Relaxed surfaces of WIrCrO6 (P42nm)

Miller indices refer to the conventional cell with roughly a = 4.6 Å, c = 9.0 Å. A slab's termination, or an adsorbate's site, needn't be the most stable one. Unless it was free, the lattice is the bulk crystal's, which may come from another functional.

A (110) slab (12 Cr, 12 Ir, 72 O and 12 W atoms, net moment 2 μB), relaxed in r2SCAN+U with the first 36 atoms held:
108
Lattice="6.5472 0 0 0 17.9234 0 0 0 23.9478" pbc="T T F"
O 3.27 7.535 6.138
O 3.27 16.46 6.109
O 3.27 1.418 6.215
O 3.27 4.454 6.213
O 3.269 10.435 6.23
O 3.27 13.4 6.169
O 1.332 14.768 7.1
O 5.211 14.768 7.091
O 1.248 5.891 7.283
Cr 3.27 5.934 7.322
O 5.292 5.891 7.283
W 3.27 8.928 7.265
O 1.277 9.062 7.332
O 5.263 9.062 7.331
Cr 3.271 14.887 7.271
Ir 6.544 16.296 7.312
W 3.271 17.843 7.255
O 1.263 17.886 7.299
O 5.278 17.886 7.297
O 1.243 2.967 7.371
Ir 3.27 2.998 7.437
O 5.297 2.967 7.37
Ir 6.544 7.488 7.404
O 1.22 12.069 7.412
O 5.32 12.068 7.413
Cr 6.544 1.419 7.514
Ir 3.27 12.015 7.459
Cr 6.543 10.489 7.559
W 6.544 13.568 7.634
W 6.544 4.444 7.67
O 3.27 1.389 8.718
O 3.27 7.57 8.677
O 3.27 10.419 8.74
O 3.271 16.49 8.679
O 3.27 4.56 8.78
O 3.272 13.581 8.787
O 6.544 7.523 9.349
O 6.544 1.442 9.409
O 6.544 10.473 9.445
O 6.543 13.599 9.432
O 6.544 4.533 9.472
O 6.544 16.541 9.474
O 1.94 0.039 10.726
O 4.6 0.039 10.726
W 6.544 0.004 10.72
Cr 3.27 1.496 10.711
Ir 6.544 2.975 10.732
O 2.027 3.082 10.726
O 4.514 3.082 10.724
W 3.271 4.575 10.686
O 1.904 5.929 10.706
O 4.637 5.929 10.704
Cr 6.544 6.108 10.67
Ir 3.27 7.471 10.7
O 1.933 8.987 10.707
O 4.608 8.987 10.706
W 6.544 8.958 10.698
Cr 3.27 10.479 10.704
Ir 6.544 12.023 10.716
O 2.032 12.081 10.723
O 4.509 12.08 10.724
W 3.27 13.577 10.715
O 1.895 14.913 10.739
O 4.646 14.913 10.739
Cr 6.544 15.097 10.742
Ir 3.27 16.436 10.723
O 6.543 4.568 11.977
O 6.544 7.505 12.013
O 6.544 10.461 11.974
O 6.544 13.579 12.024
O 6.544 16.535 11.989
O 6.544 1.441 12.062
O 3.27 1.408 12.72
O 3.273 4.584 12.652
O 3.271 7.533 12.736
O 3.27 10.378 12.698
O 3.27 13.567 12.675
O 3.27 16.503 12.773
W 6.544 4.5 13.765
W 6.544 13.528 13.814
Cr 6.543 1.407 13.933
Cr 6.544 10.44 13.852
O 1.223 3.049 14.033
Ir 3.271 3.014 13.972
O 5.317 3.048 14.033
Ir 6.544 7.4 13.974
O 1.218 12.026 14.03
Ir 3.27 11.984 13.975
O 5.322 12.026 14.03
Cr 3.271 5.921 14.096
W 3.27 8.893 14.137
O 1.256 8.975 14.067
O 5.285 8.975 14.069
Ir 6.544 16.297 14.126
O 1.289 5.802 14.194
O 5.253 5.802 14.201
Cr 3.27 14.874 14.163
W 3.27 17.836 14.188
O 1.259 17.899 14.16
O 5.282 17.899 14.16
O 1.323 14.749 14.326
O 5.218 14.749 14.326
O 3.27 1.434 15.203
O 3.269 4.453 15.218
O 3.27 10.384 15.189
O 3.27 7.506 15.282
O 3.27 13.379 15.257
O 3.269 16.462 15.341
